Relaxed structures: In0.375Al0.625As0.625Sb0.375/In0.4375Al0.5625As0.6875Sb0.3125 on In0.125Al0.875Sb(001)

Each layer is strained to the substrate's lattice, and an alloy is one quasirandom cell.

A superlattice of the two layers (Al28As29In20Sb19), relaxed in r2SCAN:
96
Lattice="8.7823 0 0 0 8.7823 0 0 0 34.5613" pbc="T T T"
Al 8.779 4.412 0.603
In 0.074 8.734 0.653
Al 4.341 8.673 0.715
Al 4.428 4.478 0.764
As 6.646 4.418 1.922
Sb 2.156 4.426 2.22
Sb 6.53 8.756 2.152
Sb 2.274 8.728 2.377
In 6.655 2.361 3.576
Al 2.107 2.233 3.74
In 6.618 6.419 3.662
Al 2.194 6.521 3.865
As 0.044 2.232 5.1
As 4.357 6.418 5.132
As 0.059 6.545 5.141
Sb 4.348 2.322 5.173
In 8.705 0.005 6.564
In 4.482 8.652 6.55
In 0.022 4.384 6.665
Al 4.397 4.504 6.678
As 6.476 4.419 8.037
As 2.332 4.428 8.059
As 6.577 8.754 8.141
Sb 2.215 8.767 8.172
Al 6.458 2.227 9.306
Al 2.351 2.36 9.417
Al 6.559 6.55 9.385
Al 2.229 6.438 9.491
As 8.755 6.42 10.624
Sb 8.762 2.338 10.672
As 4.435 2.242 10.777
As 4.422 6.559 10.758
Al 4.373 0 12.003
In 0.049 8.654 12.021
Al 4.502 4.416 12.117
Al 8.662 4.523 12.196
As 6.558 4.458 13.525
Sb 6.513 8.764 13.525
Sb 2.215 4.44 13.563
Sb 2.293 8.762 13.659
In 6.639 2.298 15.049
Al 2.115 2.242 15.064
In 6.502 6.535 15.179
Al 2.239 6.565 15.171
As 0.107 6.517 16.446
As 0.096 2.287 16.48
Sb 4.284 2.204 16.605
As 4.237 6.609 16.663
Al 0.066 4.426 17.774
In 0.104 8.765 17.913
Al 4.323 4.503 17.97
Al 4.227 8.706 18.058
Sb 6.638 4.448 19.248
Sb 2.133 4.343 19.427
Sb 6.518 8.724 19.417
As 2.224 0.035 19.542
Al 2.097 2.125 20.894
In 6.676 2.249 20.94
In 6.61 6.52 21.115
In 2.165 6.615 21.072
As 0.116 2.285 22.379
Sb 4.283 2.28 22.395
As 0.005 6.504 22.608
As 4.379 6.491 22.562
Al 0.041 4.333 23.838
In 0.02 0.074 23.874
Al 4.351 4.443 23.928
In 4.364 8.74 23.956
As 6.6 4.269 25.12
As 2.174 4.377 25.214
As 6.611 0.108 25.328
As 2.158 0.008 25.419
Al 2.095 6.535 26.525
Al 2.186 2.24 26.584
Al 6.58 2.228 26.59
In 6.663 6.539 26.576
As 0.007 2.293 27.84
As 4.363 2.189 27.892
As 0.125 6.495 27.964
Sb 4.263 6.596 28.046
Al 0.038 4.365 29.226
In 0.115 0.035 29.314
Al 4.361 4.232 29.305
Al 4.244 0.165 29.397
Sb 6.606 4.37 30.695
Sb 6.511 0.011 30.78
Sb 2.179 4.26 30.791
As 2.256 0.121 30.906
In 2.24 6.617 32.325
Al 2.111 2.132 32.365
In 6.695 2.213 32.436
In 6.541 6.556 32.425
As 0.028 6.489 33.793
Sb 4.295 2.196 33.906
As 0.136 2.264 33.851
As 4.36 6.566 33.954
